Relaxed surfaces of LaPd2O4 (I41/a)

Miller indices refer to the conventional cell with roughly a = 5.9 Å, c = 10.3 Å. A slab's termination, or an adsorbate's site, needn't be the most stable one. Unless it was free, the lattice is the bulk crystal's, which may come from another functional.

A (103) slab (8 La, 32 O and 16 Pd atoms, net moment 5.1 μB), relaxed in r2SCAN with the first 22 atoms held:
56
Lattice="5.9353 0 0 -2.9677 10.2854 0 0 0 27.9805" pbc="T T F"
La -1.484 5.803 11.975
O 2.372 4.492 12.156
Pd 0 2.589 12.347
Pd 2.968 2.589 12.347
Pd 1.484 7.732 12.347
O 3.563 0.687 12.537
La -1.484 9.661 12.718
O -0.258 7.611 13.327
O -0.258 4.253 13.449
Pd 1.484 5.163 13.833
O 2.372 8.851 13.764
O 0.596 1.476 13.901
O 3.226 6.073 14.216
O 3.226 2.715 14.338
La 4.451 0.665 14.947
O -0.596 9.64 15.128
Pd 1.484 2.594 15.319
Pd 0 7.737 15.319
Pd 2.968 7.737 15.319
O 0.596 5.834 15.509
La 4.451 4.524 15.69
O -0.258 2.473 16.299
O -1.881 8.33 8.341
O 0.467 2.65 8.524
La 1.111 0.46 9.088
O 2 9.568 9.146
Pd 4.631 2.589 9.434
Pd 2.566 7.639 9.415
Pd -0.556 7.572 9.504
O 3.569 5.855 9.572
La 1.633 4.395 9.77
O 2.819 2.448 10.299
O -0.4 9.416 10.429
O 0.891 6.727 10.618
O -0.508 3.775 10.805
Pd 1.343 10.262 10.848
O 0.175 0.87 11.23
O 3.249 7.862 11.463
O 2.733 9.387 16.473
O 2.279 3.672 16.804
O 3.54 6.597 16.813
Pd -1.44 10.282 16.833
O 3.283 0.867 17.243
O 0.349 7.963 17.282
La 1.465 5.84 17.993
O -0.488 4.41 18.242
Pd -1.411 7.792 18.221
Pd 3.073 2.592 18.312
Pd -0.038 2.449 18.374
O 0.665 0.604 18.509
La 1.643 9.641 18.649
O 2.825 7.539 19.238
O 2.849 4.237 19.368
O 4.386 1.729 19.513
Pd 4.278 5.487 19.482
O -0.278 6.887 19.604

A (123) slab (10 La, 40 O and 20 Pd atoms, net moment 7.3 μB), relaxed in r2SCAN with the first 24 atoms held:
70
Lattice="6.6438 0 0 -2.6512 13.0043 0 0 0 26.2263" pbc="T T F"
Pd 0.671 4.877 11.51
Pd -0.655 11.38 11.51
Pd 2.667 11.38 11.51
O 5.116 2.382 12.02
O 2.568 4.572 12.106
O -1.547 8.525 12.091
O -2.31 12.361 12.066
La 1.006 8.332 12.298
Pd 3.993 0.814 12.56
La 4.328 6.3 12.823
O 0.237 6.108 13.03
O 2.766 10.061 13.014
O 1 2.272 13.054
O 0.218 12.25 13.101
Pd -0.655 3.253 13.61
Pd 2.667 3.253 13.61
Pd -1.98 9.755 13.61
O 2.464 7.259 14.12
O 5.097 0.398 14.191
O 4.334 4.234 14.166
O -0.083 9.449 14.206
La 1.006 0.205 14.398
Pd 1.341 5.691 14.66
La 1.677 11.178 14.923
O 1.182 11.688 7.942
O 0.963 5.673 7.976
La 3.614 11.686 8.333
Pd 0.051 4.102 8.447
O 1.315 0.144 8.838
O 2.938 9.465 8.765
La 0.627 9.655 8.755
O 5.537 2.639 8.946
O 3.583 5.626 8.977
Pd 0.577 12.941 9.424
Pd 1.912 6.529 9.452
Pd 5.178 6.578 9.513
O -1.445 10.459 9.848
O 0.241 7.552 9.908
O 1.197 3.651 9.992
O 2.516 12.758 10.03
La 3.726 3.452 10.198
Pd 4.02 8.946 10.404
La 0.354 1.438 10.663
O 2.873 1.25 10.902
O 5.43 5.146 10.921
O 2.83 7.441 11.003
O 1.009 10.387 10.97
O 2.761 1.907 15.107
O 4.99 7.132 15.15
O 4.206 11.016 15.093
O 0.21 4.134 15.257
Pd 4.684 1.715 15.68
Pd 0.053 8.072 15.703
Pd 3.338 8.165 15.679
O 2.469 5.25 16.244
O 1.667 9.064 16.198
O -0.204 12.036 16.226
O -0.057 1.497 16.312
La 4.956 5.168 16.541
Pd -1.408 10.552 16.743
La 1.837 2.98 16.945
O 4.184 3.003 17.144
O 0.197 6.802 17.239
O 4.228 9.039 17.152
O 2.411 12.152 17.239
Pd 3.415 0.071 17.638
Pd 0.042 0.077 17.7
Pd 1.99 6.367 17.798
O 1.751 0.908 18.244
O 3.637 5.911 18.508

A (123) slab (10 La, 40 O and 20 Pd atoms, net moment 6 μB), relaxed in r2SCAN with the first 31 atoms held:
70
Lattice="6.6438 0 0 -2.6512 13.0043 0 0 0 27.1502" pbc="T T F"
Pd 4.663 1.628 11.44
Pd 0.016 8.13 11.44
Pd 3.338 8.13 11.44
O -0.187 12.137 11.95
O -0.083 1.322 12.036
O 2.446 5.275 12.02
O 1.683 9.111 11.996
La 4.999 5.083 12.227
Pd -1.31 10.569 12.49
La 1.677 3.051 12.752
O 0.114 6.811 12.944
O 4.23 2.858 12.96
O 4.211 9.001 13.03
O 2.342 12.026 12.984
Pd 0.016 0.003 13.54
Pd 3.338 0.003 13.54
Pd 2.012 6.505 13.54
O -0.187 4.01 14.05
O 1.683 0.984 14.096
O 3.91 6.199 14.136
O -0.206 10.153 14.12
La 2.347 9.96 14.327
Pd 5.334 2.442 14.59
La -0.974 7.928 14.852
O 4.107 11.689 15.044
O 4.211 0.874 15.13
O 2.342 3.899 15.084
O 1.579 7.736 15.06
Pd 0.687 4.881 15.64
Pd 4.008 4.881 15.64
Pd -0.639 11.383 15.64
O -1.431 8.446 7.847
La 0.991 8.427 8.292
O 0.286 6.176 8.673
La 4.63 6.441 8.704
O 2.649 9.943 8.756
O 0.902 2.314 8.928
Pd 4.597 9.73 9.316
Pd 5.885 3.138 9.521
Pd 2.538 3.268 9.462
O 4.245 4.243 9.793
O 2.548 7.207 9.774
O 5.177 0.355 9.95
O -0.108 9.563 9.944
La 0.893 0.249 10.235
Pd 1.375 5.688 10.31
La 1.789 11.197 10.675
O 2.775 1.808 10.806
O 4.223 11.002 10.83
O 0.19 4.206 10.924
O 5.003 7.135 10.899
O -0.983 5.826 16.125
O -0.191 1.968 16.2
O 3.797 8.789 16.173
O 1.264 11.105 16.222
La 2.406 1.91 16.562
Pd 2.598 7.292 16.692
La 2.96 12.754 16.978
O 4.213 3.616 17.14
O 1.593 5.764 17.112
O -1.145 12.672 17.11
O -0.273 8.849 17.187
Pd -0.649 3.193 17.701
Pd -1.935 9.734 17.714
Pd 1.374 9.724 17.683
O 3.805 0.642 18.164
O 3.02 10.589 18.233
O 0.979 2.796 18.428
Pd -0.061 12.225 18.69
O -1.006 10.682 19.157

A (213) slab (10 La, 40 O and 20 Pd atoms, net moment 7.5 μB), relaxed in r2SCAN with the first 28 atoms held:
70
Lattice="6.6438 0 0 2.6512 13.0043 0 0 0 26.6877" pbc="T T F"
O 3.119 7.322 11.431
O 3.42 10.308 11.821
La 2.332 2.234 11.932
O 4.885 1.965 12.02
O 4.989 12.779 12.106
Pd 5.318 9.752 12.195
O 5.648 6.724 12.283
O 3.101 4.534 12.369
La 5.654 4.265 12.457
O 7.216 9.195 12.568
O 7.517 12.182 12.958
Pd 5.989 0.811 13.245
Pd 3.993 7.313 13.245
Pd 7.315 7.313 13.245
O 7.112 2.444 13.531
O 7.413 5.431 13.921
La 2.332 10.36 14.032
O 4.885 10.092 14.12
O 2.338 7.902 14.206
Pd 2.667 4.874 14.295
O 2.997 1.847 14.383
O 3.101 12.661 14.469
La 5.654 12.392 14.557
O 4.565 4.318 14.668
O 4.866 7.304 15.058
Pd 1.341 2.435 15.345
Pd 4.663 2.435 15.345
Pd 5.989 8.938 15.345
O 3.712 11.659 7.821
O 1.512 3.16 8.285
La 1.839 0.667 8.389
O 3.666 8.807 8.872
Pd 4.669 10.497 9.004
Pd 3.188 3.871 9.116
Pd 6.536 3.866 9.136
O 5.814 12.108 9.351
O 3.49 1.978 9.646
O 4.867 4.726 9.817
O 7.47 6.903 9.916
La 5.102 7.201 9.935
Pd 5.341 1.539 10.09
O 5.85 9.449 10.25
La 8.417 9.118 10.309
O 8.309 11.595 10.277
O 0.6 1.022 10.368
O 0.842 4.067 10.885
Pd 1.963 5.727 11.097
Pd 6.658 12.148 11.156
Pd 3.305 12.184 11.184
O 7.097 10.611 15.594
La 6.276 5.399 16.144
O 4.721 0.595 16.152
O 6.329 2.99 16.242
O 2.214 5.219 16.254
Pd 6.637 0.074 16.386
O 3.025 10.005 16.528
O 7.103 7.763 16.561
La 3.078 7.48 16.809
O 4.494 12.564 16.814
O 2.169 2.489 17.145
Pd 8.03 10.769 17.361
Pd 3.372 4.065 17.452
Pd 4.682 10.691 17.473
O 4.468 5.695 17.607
La 3.446 0.868 18.128
O 4.955 8.869 18.132
O 6.407 11.422 18.301
Pd 6.773 8.385 18.412
O 4.304 2.877 18.624
O 1.855 7.997 18.887

A (213) slab (10 La, 40 O and 20 Pd atoms, net moment 7.4 μB), relaxed in r2SCAN with the first 25 atoms held:
70
Lattice="6.6438 0 0 2.6512 13.0043 0 0 0 26.0519" pbc="T T F"
O 5.77 12.199 11.257
O 3.42 2.181 11.647
O 7.536 6.842 11.846
La 4.983 7.111 11.758
O 4.989 4.652 11.932
Pd 5.318 1.625 12.02
O 8.299 11.601 12.108
O 5.752 9.412 12.195
La 8.305 9.143 12.283
O 0.572 1.068 12.393
O 0.873 4.055 12.783
Pd 1.996 5.688 13.07
Pd 3.322 12.19 13.07
Pd 6.644 12.19 13.07
O 3.119 7.322 13.357
O 3.42 10.308 13.747
O 4.885 1.965 13.946
La 2.332 2.234 13.858
O 4.989 12.779 14.032
Pd 5.318 9.752 14.12
O 5.648 6.724 14.208
O 3.101 4.534 14.295
La 5.654 4.265 14.383
O 7.216 9.195 14.493
O 7.517 12.182 14.883
O 4.361 8.386 7.794
O 2.038 6.714 8.047
O 6.028 10.754 8.088
La 4.361 5.995 8.246
Pd 4.077 10.485 8.246
O 3.551 0.787 8.74
Pd 6.129 8.889 8.792
Pd 2.628 8.53 8.92
Pd 4.617 2.375 8.982
O 5.609 4.048 9.191
O 6.063 6.991 9.478
O 3.498 11.782 9.623
La 7.543 11.962 9.645
O 7.721 9.423 9.803
Pd 1.327 6.434 9.905
O 1.661 3.46 10.046
O 5.819 1.231 10.088
La 1.703 1.049 10.21
O 3.26 5.941 10.271
O 3.528 8.975 10.71
Pd 6.636 4.064 10.94
Pd 3.308 4.059 10.995
Pd 4.589 10.623 11.003
Pd 7.341 7.315 15.144
Pd 6.042 0.755 15.167
Pd 3.994 7.307 15.196
O 7.076 2.42 15.439
O 7.384 5.416 15.876
La 2.287 10.431 15.948
O 2.338 7.926 16.072
O 4.793 10.087 16.051
Pd 2.649 4.805 16.235
O 2.902 1.881 16.355
O 3.237 12.63 16.365
La 5.616 12.397 16.457
O 4.555 4.232 16.662
O 5.017 7.297 16.941
Pd 5.987 8.962 17.177
Pd 1.261 2.564 17.282
Pd 4.572 2.338 17.358
O 7.053 10.516 17.415
La 6.284 5.263 17.881
O 1.907 4.39 18.043
O 4.515 0.621 18.063
O 6.234 2.976 18.269

A (100) slab (8 La, 32 O and 16 Pd atoms, net moment 6.3 μB), relaxed in r2SCAN:
56
Lattice="5.9353 0 0 0 10.3007 0 0 0 28.7019" pbc="T T F"
O 5.879 6.699 8.441
O 5.748 9.647 8.538
Pd 4.516 8.11 8.598
O 3.199 9.592 8.687
O 3.068 6.826 8.93
Pd 3.216 5.098 9.787
Pd 0.228 5.421 9.835
La 1.454 8.654 9.798
La 4.396 0.866 9.856
O 3.258 3.229 10.473
O 2.335 0.659 11.03
O 0.241 6.901 11.126
Pd 1.495 2.487 11.177
O 5.314 9.406 11.262
O 0.584 4.25 11.396
Pd 4.397 7.644 11.535
O 3.52 5.818 11.615
O 5.711 1.685 11.87
O 2.626 8.409 12.009
La 4.469 3.732 12.715
Pd 2.896 10.216 12.828
Pd 0.037 10.237 12.921
La 1.524 6.339 13.042
O 3.218 1.737 13.637
O 0.26 8.47 13.877
O 5.284 5.874 14.037
O 2.459 4.289 14.091
Pd 4.425 7.668 14.349
Pd 1.51 2.518 14.353
O 3.476 9.439 14.611
O 0.651 0.724 14.665
O 5.675 3.319 14.825
O 2.718 6.887 15.065
La 4.411 1.188 15.66
Pd 5.898 5.087 15.781
Pd 3.04 5.066 15.874
La 1.466 8.882 15.987
O 3.31 3.258 16.693
O 0.225 6.835 16.831
O 2.415 0.667 17.087
Pd 1.538 2.493 17.167
O 5.351 9.401 17.306
O 0.621 4.255 17.44
Pd 4.44 7.637 17.525
O 5.694 1.751 17.576
O 3.6 5.809 17.672
O 2.677 8.38 18.229
La 1.539 6.017 18.846
Pd 5.707 0.271 18.867
La 4.481 3.504 18.904
Pd 2.72 10.249 18.915
O 2.867 1.676 19.772
O 2.737 4.441 20.015
Pd 1.42 2.96 20.104
O 0.187 4.497 20.164
O 0.056 1.548 20.261

A (110) slab (6 La, 24 O and 12 Pd atoms, net moment 3.6 μB), relaxed in r2SCAN with the first 16 atoms held:
42
Lattice="6.6438 0 0 -1.3414 6.507 0 0 0 28.5963" pbc="T T F"
O 2.43 0.153 12.017
O 2.553 4.38 12.382
Pd 1.326 1.627 12.828
Pd 0.655 4.88 12.828
O 5.401 5.381 13.273
O 0.221 3.101 13.639
La 4.312 3.253 13.877
O 4.977 0.784 14.115
O 2.449 1.758 14.481
Pd 0 0 14.926
Pd 3.322 0 14.926
O 2.854 4.749 15.371
O 0.325 5.723 15.737
La 0.99 3.253 15.975
O 5.081 3.406 16.214
O -0.099 1.126 16.579
O 4.629 3.403 7.817
Pd 4.395 1.711 8.588
Pd 3.826 4.862 8.705
O 2.536 2.014 9.161
O 2.808 6.408 9.421
La 0.367 6.399 9.82
O 0.955 4.042 10.035
O 5.065 4.998 10.26
Pd 5.946 3.207 10.688
Pd 2.574 3.185 10.774
O 0.197 1.444 11.134
O 4.292 2.425 11.51
La 4.983 0.003 11.82
Pd 4.621 1.626 17.01
Pd 4.002 4.888 17.021
O 2.733 2.135 17.518
O 2.866 6.363 17.865
La 0.297 6.49 18.016
O 0.964 4.027 18.355
O 5.149 4.996 18.721
Pd -0.652 3.17 19.132
Pd 2.684 3.339 19.118
O 0.284 1.374 19.497
O 4.31 2.428 19.85
La 5.13 0.091 20.002
O 2.598 4.685 20.464

A (114) slab (10 La, 40 O and 20 Pd atoms, net moment 7.1 μB), relaxed in r2SCAN with the first 28 atoms held:
70
Lattice="8.3938 0 0 4.1969 9.848 0 0 0 27.1653" pbc="T T F"
La 9.443 3.819 11.663
O 7.106 4.596 11.773
O 5.008 7.208 12.019
O 7.949 9.208 11.964
Pd 2.098 0.463 12.212
O 5.85 1.973 12.21
Pd 4.197 5.387 12.212
O 10.938 8.802 12.214
O 3.386 3.566 12.405
O 8.839 1.566 12.459
O 9.681 6.179 12.65
La 7.345 6.955 12.76
Pd 6.295 3.599 13.309
Pd 4.197 8.523 13.309
La 5.246 0.242 13.858
O 2.909 1.018 13.968
O 9.205 3.631 14.214
O 3.752 5.631 14.159
Pd 8.394 1.81 14.407
O 6.741 5.224 14.409
Pd 10.492 6.734 14.407
O 5.85 8.243 14.405
O 11.78 9.837 14.6
O 8.839 7.837 14.654
O 5.485 2.602 14.845
La 3.148 3.378 14.955
Pd 2.098 0.021 15.504
Pd 8.394 4.945 15.504
O 6.041 9.016 8.01
Pd 2.222 0.691 9.024
Pd 8.204 5.382 9.455
La 5.046 7.465 9.542
O 11.328 8.356 9.622
O 7.973 3.141 9.713
O 4.994 0.852 9.852
O 2.597 2.337 9.95
O 10.053 5.704 9.957
Pd 6.212 4.015 10.117
O 7.49 7.135 10.096
Pd 8.473 8.871 10.053
O 4.65 5.154 10.288
O 5.419 9.721 10.513
La 7.283 0.767 10.557
Pd 4.18 2.213 11.089
Pd 10.478 7.241 11.075
La 5.223 6.515 16.018
O 11.28 7.275 16.205
O 7.922 2.003 16.373
O 5.025 0.13 16.534
O 2.471 1.641 16.604
Pd 6.31 3.14 16.634
O 10.056 4.634 16.595
Pd 8.356 8.16 16.608
O 7.57 6.315 16.741
O 4.682 4.262 16.771
O 5.425 8.854 16.979
La 11.529 9.562 17.213
Pd 4.155 1.53 17.684
Pd 10.412 6.246 17.741
La 9.326 2.933 18.233
O 7.093 3.786 18.37
O 7.766 8.387 18.507
Pd 4.154 4.612 18.647
O 5.141 6.255 18.584
Pd 6.17 9.457 18.699
O 10.645 7.798 18.781
O 0.398 0.7 18.942
O 3.403 2.857 18.885
La 7.432 6.017 19.085
O 9.543 5.168 19.211

A (121) slab (8 La, 32 O and 16 Pd atoms, net moment 7.6 μB), relaxed in r2SCAN with the first 21 atoms held:
56
Lattice="6.6438 0 0 1.3098 10.6246 0 0 0 26.2853" pbc="T T F"
La 4.312 5.061 11.536
O 1.759 5.296 11.695
Pd 3.322 1.658 11.857
Pd 6.644 1.658 11.857
Pd 7.299 6.97 11.857
O 6.194 8.645 12.02
La 3.641 8.879 12.179
O 4.989 1.258 12.912
O 3.223 3.346 12.931
O 0.873 0.219 12.961
Pd 1.326 3.981 13.143
O 1.778 7.743 13.324
O 6.072 4.617 13.354
O 4.306 6.704 13.373
La 6.963 9.708 14.107
O 4.41 9.942 14.265
Pd 1.996 0.992 14.428
Pd 2.651 6.305 14.428
Pd 5.973 6.305 14.428
O 0.892 2.667 14.59
La 4.983 2.901 14.749
O 2.985 1.788 8.246
O 2.114 6.019 8.253
O 7.005 8.004 8.363
La 1.531 0.416 9.058
O 5.628 0.76 9.181
Pd 5.435 7.542 9.251
Pd 2.056 7.605 9.284
Pd 4.464 2.352 9.394
O 3.465 4.037 9.634
La 1.194 4.24 9.645
O 3.768 7.272 10.271
O 6.249 6.111 10.367
O 1.886 9.312 10.369
Pd 6.587 9.974 10.533
O 5.838 3.115 10.67
O 4.673 10.567 10.747
O 1.635 2.024 10.791
O 1.008 5.904 15.516
O 5.911 8.017 15.543
O 3.491 4.846 15.617
Pd 3.998 8.634 15.771
O 3.071 1.877 15.902
O 2.068 9.307 15.946
O 5.547 0.716 16.048
La 1.609 3.713 16.549
O 5.838 4.021 16.777
Pd 4.745 5.672 17
Pd 0.601 0.369 17.054
Pd 3.874 0.479 17.097
O 3.568 7.243 17.141
La 1.054 7.555 17.22
O 2.282 0.016 17.974
O 0.537 2.06 18.093
O 6.164 6.33 18.164
Pd 5.43 2.842 18.263
